Relaxed structures from a DFT study of the reaction N-H* + Hf(NMe2)4 → N-Hf(NMe2)3* + HNMe2 (first ligand exchange) on aminated monoclinic HfO2(001), with 3.8 bridging NH2 and 3.8 bridging OH per nm²

They can include metastable forms and reference structures, such as a clean host or a free molecule. Learned potentials proposed many of the starting structures, and made any amorphous part.

A slab (C6H41Hf33N11O64), relaxed in r2SCAN+rVV10 with the first 40 atoms held:
155
Lattice="10.179 0 0 0 10.3684 0 0 0 32.5" pbc="T T F"
H 9.373 1.047 6
H 4.284 1.05 6.001
H 4.287 6.232 6
H 9.374 6.232 6.001
H 3.098 2.048 6.49
H 8.188 2.046 6.488
H 3.101 7.231 6.486
H 8.187 7.23 6.488
N 3.767 1.36 6.815
N 8.857 1.359 6.814
N 3.769 6.543 6.813
N 8.856 6.543 6.815
O 4.429 3.962 7.258
O 9.518 3.962 7.258
O 4.428 9.146 7.258
O 9.518 9.146 7.258
H 0.518 0.019 7.366
H 5.608 0.019 7.366
H 0.519 5.203 7.366
H 5.607 5.203 7.37
O 1.145 0.739 7.639
O 6.234 0.739 7.64
O 1.146 5.925 7.638
O 6.234 5.923 7.642
Hf 2.993 4.974 8.156
Hf 8.082 4.974 8.157
Hf 2.992 10.159 8.157
Hf 8.082 10.158 8.157
Hf 5.071 2.413 8.383
Hf 10.161 2.412 8.382
Hf 5.071 7.597 8.383
Hf 10.16 7.596 8.383
O 1.775 3.385 8.637
O 6.864 3.384 8.637
O 1.775 8.568 8.637
O 6.864 8.569 8.637
O 3.574 1.24 9.471
O 8.664 1.239 9.47
O 3.574 6.424 9.47
O 8.663 6.423 9.471
O 4.038 3.899 9.772
O 9.128 3.895 9.769
O 4.035 9.082 9.781
O 9.134 9.083 9.767
O 0.785 1.691 10.331
O 5.868 1.691 10.328
O 0.779 6.877 10.327
O 5.872 6.874 10.327
Hf 7.557 7.96 10.648
Hf 2.469 2.776 10.658
Hf 7.553 2.773 10.652
Hf 2.458 7.966 10.665
Hf 4.691 0.226 11.114
Hf 9.805 0.215 11.114
Hf 4.691 5.414 11.109
Hf 9.788 5.401 11.102
O 1.323 4.297 11.361
O 6.401 4.297 11.364
O 1.335 9.492 11.384
O 6.406 9.488 11.351
O 8.224 1.33 12.048
O 3.123 6.522 12.045
O 8.217 6.51 12.037
O 3.118 1.333 12.072
O 3.624 3.83 12.327
O 8.704 3.835 12.318
O 8.718 9.015 12.3
O 3.63 9.037 12.356
O 0.337 0.858 13.039
O 5.429 0.873 13.01
O 0.347 6.045 12.995
O 5.419 6.06 13.014
Hf 7.145 10.132 13.236
Hf 2.066 4.95 13.257
Hf 7.13 4.948 13.251
Hf 2.082 10.147 13.321
Hf 4.264 2.382 13.74
Hf 9.36 2.394 13.713
Hf 4.293 7.614 13.743
Hf 9.396 7.578 13.69
O 0.863 3.482 14.029
O 5.961 3.466 14.04
O 0.915 8.636 14.008
O 6.01 8.639 14.01
O 7.762 1.269 14.62
O 2.716 6.469 14.603
O 7.812 6.456 14.589
O 2.694 1.301 14.679
O 8.298 9.125 14.834
O 3.173 3.945 14.879
O 8.256 3.939 14.875
O 3.201 9.166 14.973
O 4.991 6.985 15.741
O 10.057 6.987 15.71
O 4.96 1.803 15.768
O 9.979 1.842 15.752
Hf 6.757 2.761 15.948
Hf 6.826 7.892 15.94
Hf 1.621 2.772 15.969
Hf 1.685 7.943 15.96
Hf 8.845 0.153 16.19
Hf 3.75 5.4 16.2
Hf 8.859 5.379 16.2
H 6.148 0.003 16.483
Hf 3.705 0.29 16.469
O 0.5 9.64 16.629
O 5.6 9.563 16.618
O 0.515 4.47 16.715
O 5.626 4.458 16.662
H 1.105 0.018 16.931
H 1.155 5.188 16.984
H 6.249 5.17 16.966
O 7.316 1.145 17.144
O 2.317 6.397 17.12
O 7.446 6.38 17.129
O 2.12 1.236 17.182
N 2.955 3.816 17.488
N 8.074 3.761 17.515
N 8.003 9.031 17.499
N 2.856 8.967 17.589
H 3.621 3.108 17.757
H 8.763 3.081 17.817
H 3.479 8.255 17.949
H 8.589 8.331 17.943
H 5.495 2.735 18.271
H 2.466 4.084 18.335
H 7.587 4.07 18.349
H 5.247 7.452 18.331
H 2.274 9.246 18.37
N 4.735 0.778 18.715
Hf 6.745 10.107 18.804
H 9.73 0.386 18.888
C 5.091 2.156 19.098
C 5.385 7.371 19.413
H 4.221 2.697 19.489
H 5.91 6.419 19.589
H 9.631 1.973 19.684
C 3.876 0.311 19.823
H 2.892 0.801 19.776
C 9.421 0.897 19.806
H 3.743 9.603 19.803
H 5.839 2.191 19.905
H 4.384 7.284 19.873
N 6.13 8.495 19.933
N 8.03 0.641 20.115
H 10.089 0.53 20.601
H 4.318 0.558 20.8
C 7.673 1.24 21.381
H 7.8 2.335 21.37
C 6.343 8.314 21.354
H 6.631 1.033 21.64
H 6.84 7.354 21.564
H 6.971 9.105 21.761
H 5.391 8.308 21.911
H 8.295 0.851 22.202

A slab (C6H41Hf33N11O64), relaxed in r2SCAN+rVV10 with the first 40 atoms held:
155
Lattice="10.179 0 0 0 10.3684 0 0 0 32.5" pbc="T T F"
H 9.373 1.047 6
H 4.284 1.05 6.001
H 4.287 6.232 6
H 9.374 6.232 6.001
H 3.098 2.048 6.49
H 8.188 2.046 6.488
H 3.101 7.231 6.486
H 8.187 7.23 6.488
N 3.767 1.36 6.815
N 8.857 1.359 6.814
N 3.769 6.543 6.813
N 8.856 6.543 6.815
O 4.429 3.962 7.258
O 9.518 3.962 7.258
O 4.428 9.146 7.258
O 9.518 9.146 7.258
H 0.518 0.019 7.366
H 5.608 0.019 7.366
H 0.519 5.203 7.366
H 5.607 5.203 7.37
O 1.145 0.739 7.639
O 6.234 0.739 7.64
O 1.146 5.925 7.638
O 6.234 5.923 7.642
Hf 2.993 4.974 8.156
Hf 8.082 4.974 8.157
Hf 2.992 10.159 8.157
Hf 8.082 10.158 8.157
Hf 5.071 2.413 8.383
Hf 10.161 2.412 8.382
Hf 5.071 7.597 8.383
Hf 10.16 7.596 8.383
O 1.775 3.385 8.637
O 6.864 3.384 8.637
O 1.775 8.568 8.637
O 6.864 8.569 8.637
O 3.574 1.24 9.471
O 8.664 1.239 9.47
O 3.574 6.424 9.47
O 8.663 6.423 9.471
O 4.038 3.898 9.773
O 9.128 3.895 9.769
O 4.034 9.082 9.781
O 9.135 9.083 9.766
O 0.785 1.692 10.332
O 5.869 1.69 10.329
O 0.779 6.878 10.328
O 5.873 6.874 10.327
Hf 7.557 7.96 10.648
Hf 2.469 2.776 10.658
Hf 7.553 2.772 10.652
Hf 2.458 7.966 10.665
Hf 4.69 0.226 11.114
Hf 9.805 0.215 11.114
Hf 4.691 5.413 11.109
Hf 9.788 5.401 11.102
O 1.324 4.298 11.361
O 6.401 4.296 11.366
O 1.336 9.494 11.382
O 6.406 9.488 11.351
O 8.224 1.329 12.047
O 3.123 6.522 12.045
O 8.217 6.51 12.038
O 3.117 1.333 12.072
O 3.625 3.829 12.327
O 8.704 3.834 12.319
O 8.718 9.014 12.298
O 3.63 9.037 12.356
O 0.336 0.856 13.041
O 5.429 0.873 13.01
O 0.346 6.042 12.996
O 5.42 6.059 13.014
Hf 7.146 10.132 13.235
Hf 2.066 4.949 13.257
Hf 7.13 4.947 13.251
Hf 2.082 10.146 13.32
Hf 4.263 2.381 13.741
Hf 9.361 2.395 13.713
Hf 4.294 7.614 13.743
Hf 9.395 7.577 13.688
O 0.866 3.479 14.027
O 5.96 3.466 14.043
O 0.918 8.631 14.002
O 6.011 8.637 14.01
O 7.762 1.27 14.618
O 2.717 6.468 14.603
O 7.812 6.456 14.59
O 2.694 1.299 14.679
O 8.299 9.125 14.831
O 3.174 3.945 14.88
O 8.257 3.94 14.875
O 3.203 9.165 14.973
O 4.994 6.984 15.744
O 10.056 6.988 15.71
O 4.959 1.802 15.772
O 9.98 1.845 15.753
Hf 6.756 2.76 15.949
Hf 6.827 7.892 15.94
Hf 1.624 2.772 15.969
Hf 1.684 7.942 15.957
Hf 8.845 0.154 16.185
Hf 3.752 5.4 16.2
Hf 8.858 5.379 16.201
H 6.153 0.004 16.49
Hf 3.706 0.285 16.468
O 0.503 9.644 16.613
O 5.603 9.562 16.617
O 0.516 4.472 16.713
O 5.627 4.456 16.668
H 1.106 0.021 16.92
H 1.156 5.189 16.983
H 6.25 5.169 16.971
O 7.315 1.144 17.143
O 2.321 6.398 17.12
O 7.445 6.381 17.132
O 2.124 1.236 17.183
N 2.956 3.816 17.49
N 8.076 3.759 17.515
N 8.012 9.035 17.495
N 2.843 8.966 17.589
H 3.624 3.11 17.76
H 8.767 3.079 17.813
H 8.599 8.332 17.932
H 3.449 8.246 17.961
H 5.491 2.716 18.295
H 2.468 4.086 18.336
H 7.589 4.062 18.352
H 5.186 7.564 18.382
H 2.258 9.261 18.362
N 4.734 0.756 18.725
Hf 6.756 10.106 18.806
H 9.752 0.514 18.862
C 5.078 2.134 19.116
C 5.413 7.409 19.442
H 4.199 2.669 19.496
H 5.942 6.445 19.505
H 9.598 2.056 19.731
C 3.872 0.277 19.824
H 2.881 0.752 19.766
C 9.427 0.969 19.804
H 3.752 9.567 19.803
H 5.814 2.171 19.934
H 4.454 7.297 19.978
N 6.214 8.492 19.966
N 8.048 0.649 20.099
H 10.109 0.589 20.58
H 4.3 0.53 20.805
C 6.609 8.191 21.325
C 7.659 1.184 21.385
H 7.727 2.284 21.415
H 7.14 7.227 21.382
H 6.629 0.909 21.632
H 7.275 8.959 21.717
H 5.738 8.114 21.997
H 8.298 0.799 22.194

A slab (C6H41Hf33N11O64), relaxed in r2SCAN+rVV10 with the first 40 atoms held:
155
Lattice="10.179 0 0 0 10.3684 0 0 0 32.5" pbc="T T F"
H 4.284 1.05 6.001
H 9.374 1.047 6
H 4.287 6.232 6
H 9.374 6.232 6.001
H 3.098 2.048 6.49
H 8.188 2.046 6.488
H 3.101 7.232 6.486
H 8.187 7.23 6.488
N 3.767 1.36 6.815
N 8.857 1.359 6.814
N 3.769 6.544 6.813
N 8.856 6.543 6.814
O 4.429 3.962 7.258
O 9.518 3.962 7.258
O 4.428 9.146 7.258
O 9.518 9.146 7.258
H 0.518 0.019 7.366
H 5.608 0.019 7.366
H 0.519 5.203 7.366
H 5.607 5.203 7.37
O 1.145 0.739 7.639
O 6.234 0.739 7.64
O 1.146 5.924 7.638
O 6.234 5.924 7.642
Hf 2.993 4.974 8.156
Hf 8.082 4.974 8.157
Hf 2.992 10.158 8.157
Hf 8.082 10.158 8.157
Hf 5.071 2.412 8.382
Hf 10.161 2.412 8.382
Hf 5.071 7.597 8.382
Hf 10.16 7.596 8.382
O 1.775 3.385 8.637
O 6.864 3.384 8.637
O 1.775 8.568 8.637
O 6.864 8.569 8.637
O 3.574 1.24 9.471
O 8.664 1.239 9.47
O 3.574 6.424 9.47
O 8.663 6.423 9.471
O 4.037 3.898 9.773
O 9.128 3.894 9.768
O 4.034 9.082 9.781
O 9.135 9.083 9.767
O 0.785 1.69 10.33
O 5.869 1.69 10.328
O 0.78 6.875 10.325
O 5.871 6.875 10.326
Hf 7.556 7.96 10.648
Hf 2.468 2.775 10.658
Hf 7.553 2.772 10.652
Hf 2.457 7.965 10.665
Hf 4.691 0.225 11.114
Hf 9.805 0.215 11.115
Hf 4.69 5.414 11.109
Hf 9.787 5.401 11.101
O 1.321 4.295 11.363
O 6.401 4.297 11.362
O 1.332 9.489 11.386
O 6.406 9.489 11.352
O 3.121 6.522 12.046
O 8.218 6.51 12.034
O 3.118 1.333 12.071
O 8.222 1.328 12.05
O 3.623 3.83 12.327
O 8.704 3.832 12.316
O 8.717 9.016 12.301
O 3.629 9.037 12.355
O 0.339 0.861 13.036
O 5.429 0.873 13.01
O 0.347 6.048 12.995
O 5.419 6.06 13.013
Hf 7.13 4.948 13.246
Hf 7.145 10.131 13.239
Hf 2.063 4.948 13.259
Hf 2.083 10.148 13.322
Hf 4.264 2.383 13.739
Hf 9.357 2.389 13.715
Hf 4.289 7.613 13.743
Hf 9.398 7.582 13.69
O 0.857 3.481 14.032
O 5.96 3.467 14.038
O 0.912 8.645 14.017
O 6.009 8.635 14.007
O 7.758 1.266 14.629
O 2.712 6.469 14.604
O 7.816 6.457 14.58
O 2.694 1.304 14.679
O 8.298 9.128 14.838
O 3.17 3.945 14.879
O 8.256 3.937 14.868
O 3.2 9.169 14.971
O 4.985 6.982 15.743
O 10.059 6.989 15.708
O 4.962 1.804 15.765
O 9.977 1.831 15.754
Hf 6.756 2.765 15.946
Hf 6.823 7.882 15.932
Hf 1.617 2.768 15.97
Hf 1.686 7.944 15.965
Hf 8.837 0.146 16.21
Hf 3.746 5.396 16.204
Hf 8.868 5.376 16.187
H 6.134 0.007 16.438
Hf 3.7 0.299 16.47
O 5.598 9.569 16.608
O 0.52 4.467 16.716
O 5.623 4.454 16.663
O 0.486 9.624 16.668
H 1.092 0.004 16.965
H 1.16 5.186 16.987
H 6.252 5.169 16.954
O 2.31 6.39 17.121
O 7.443 6.361 17.113
O 2.108 1.229 17.181
O 7.317 1.157 17.16
N 2.964 3.802 17.491
N 8.079 3.77 17.504
N 7.969 8.998 17.49
N 2.881 8.958 17.583
H 3.636 3.095 17.753
H 8.765 3.098 17.827
H 3.53 8.256 17.918
H 8.601 8.333 17.925
H 5.599 2.739 18.344
H 2.477 4.061 18.342
H 7.6 4.118 18.327
H 5.399 7.253 18.354
H 2.307 9.209 18.378
N 4.723 0.808 18.698
Hf 6.722 10.105 18.775
C 5.127 2.155 19.132
C 5.418 7.3 19.446
H 4.275 2.735 19.507
C 3.86 0.34 19.804
H 2.884 0.846 19.766
H 5.961 6.403 19.786
H 4.378 7.203 19.807
H 3.713 9.634 19.773
N 6.038 8.518 19.91
H 9.562 2.019 20.009
H 5.83 2.111 19.983
H 7.881 2.573 19.977
N 8.104 0.488 20.088
H 10.045 10.014 20.242
C 8.55 1.824 20.402
H 8.707 8.86 20.414
C 9.028 9.879 20.643
H 4.313 0.568 20.78
C 6.008 8.554 21.359
H 8.594 1.991 21.489
H 4.976 8.517 21.745
H 6.472 9.467 21.737
H 9.093 9.966 21.738
H 6.543 7.695 21.795

A slab (C6H41Hf33N11O64), relaxed in r2SCAN+rVV10 with the first 40 atoms held:
155
Lattice="10.179 0 0 0 10.3684 0 0 0 32.5" pbc="T T F"
H 9.373 1.047 6
H 4.284 1.05 6.001
H 4.287 6.232 6
H 9.374 6.232 6.001
H 3.098 2.048 6.49
H 8.188 2.046 6.488
H 3.101 7.231 6.486
H 8.187 7.23 6.488
N 3.767 1.36 6.815
N 8.857 1.359 6.814
N 3.769 6.543 6.813
N 8.856 6.543 6.815
O 4.429 3.962 7.258
O 9.518 3.962 7.258
O 4.428 9.146 7.258
O 9.518 9.146 7.258
H 0.518 0.019 7.366
H 5.608 0.019 7.366
H 0.519 5.203 7.366
H 5.607 5.203 7.37
O 1.145 0.739 7.639
O 6.234 0.739 7.64
O 1.146 5.925 7.638
O 6.234 5.923 7.642
Hf 2.993 4.974 8.156
Hf 8.082 4.974 8.157
Hf 2.992 10.159 8.157
Hf 8.082 10.158 8.157
Hf 5.071 2.413 8.383
Hf 10.161 2.412 8.382
Hf 5.071 7.597 8.383
Hf 10.16 7.596 8.383
O 1.775 3.385 8.637
O 6.864 3.384 8.637
O 1.775 8.568 8.637
O 6.864 8.569 8.637
O 3.574 1.24 9.471
O 8.664 1.239 9.47
O 3.574 6.424 9.47
O 8.663 6.423 9.471
O 4.039 3.898 9.773
O 9.127 3.896 9.774
O 4.039 9.082 9.774
O 9.13 9.083 9.771
O 0.78 1.692 10.33
O 5.872 1.691 10.33
O 0.782 6.875 10.328
O 5.871 6.876 10.33
Hf 2.465 2.775 10.655
Hf 7.554 2.776 10.659
Hf 2.465 7.96 10.657
Hf 7.555 7.962 10.655
Hf 4.697 0.223 11.111
Hf 9.787 0.222 11.112
Hf 4.698 5.407 11.109
Hf 9.788 5.404 11.108
O 1.322 4.297 11.368
O 6.408 4.296 11.372
O 1.323 9.49 11.363
O 6.41 9.489 11.365
O 3.126 1.334 12.048
O 3.129 6.516 12.044
O 8.217 6.514 12.044
O 8.213 1.335 12.06
O 3.625 3.837 12.33
O 8.714 3.838 12.331
O 3.628 9.024 12.329
O 8.715 9.022 12.316
O 0.332 0.865 13.024
O 5.425 0.867 13.022
O 0.342 6.048 13.007
O 5.426 6.045 13.015
Hf 7.146 4.949 13.268
Hf 2.059 4.951 13.265
Hf 2.057 10.133 13.266
Hf 7.148 10.137 13.264
Hf 4.28 2.403 13.723
Hf 9.372 2.402 13.734
Hf 4.302 7.591 13.722
Hf 9.382 7.584 13.707
O 0.881 3.476 14.037
O 5.979 3.463 14.047
O 0.902 8.641 14.012
O 6.006 8.637 14.014
O 2.699 1.284 14.612
O 2.718 6.464 14.605
O 7.807 6.462 14.605
O 7.778 1.277 14.656
O 3.184 3.943 14.896
O 8.267 3.94 14.895
O 3.189 9.13 14.894
O 8.299 9.135 14.866
O 4.977 7.006 15.749
O 10.064 6.996 15.732
O 4.952 1.825 15.767
O 10.031 1.832 15.759
Hf 1.664 2.775 15.993
Hf 6.759 2.75 15.98
Hf 1.692 7.934 15.972
Hf 6.793 7.962 15.99
Hf 3.724 0.226 16.229
Hf 8.872 0.174 16.223
Hf 3.758 5.407 16.217
Hf 8.842 5.402 16.213
O 0.547 9.64 16.643
O 5.579 9.635 16.594
O 0.515 4.463 16.71
O 5.626 4.453 16.674
H 6.187 10.362 16.883
H 1.144 5.179 16.997
H 6.244 5.171 16.974
H 1.147 10.366 16.972
O 2.279 1.239 17.137
O 2.321 6.412 17.131
O 7.42 6.412 17.135
O 7.357 1.159 17.221
N 2.979 3.84 17.542
N 8.064 3.791 17.519
N 8.031 9.047 17.541
N 2.977 9.014 17.556
H 3.652 3.147 17.847
H 8.768 3.125 17.822
H 3.662 8.342 17.883
H 8.665 8.315 17.857
H 2.48 4.141 18.371
H 7.585 4.107 18.355
H 2.449 9.306 18.37
H 5.753 2.508 18.73
H 4.16 1.732 18.956
Hf 7.604 10.343 19.173
H 1.276 0.685 19.389
C 5.137 1.938 19.432
H 7.428 7.043 19.395
H 0.31 9.566 19.49
N 9.367 0.975 19.583
H 0.062 2.917 19.588
N 5.781 0.714 19.839
C 0.4 0.22 19.865
H 8.527 2.851 20.045
C 9.479 2.319 20.114
H 4.922 2.601 20.287
H 3.923 10.163 20.269
C 7.645 7.358 20.416
N 7.773 8.793 20.494
C 4.897 0 20.744
H 8.567 6.848 20.746
H 0.596 0.165 20.947
H 5.334 9.416 21.042
H 6.835 6.99 21.068
H 9.765 2.302 21.177
H 4.688 0.586 21.652
C 8.029 9.229 21.854
H 8.124 10.321 21.908
H 8.959 8.799 22.254
H 7.214 8.943 22.537
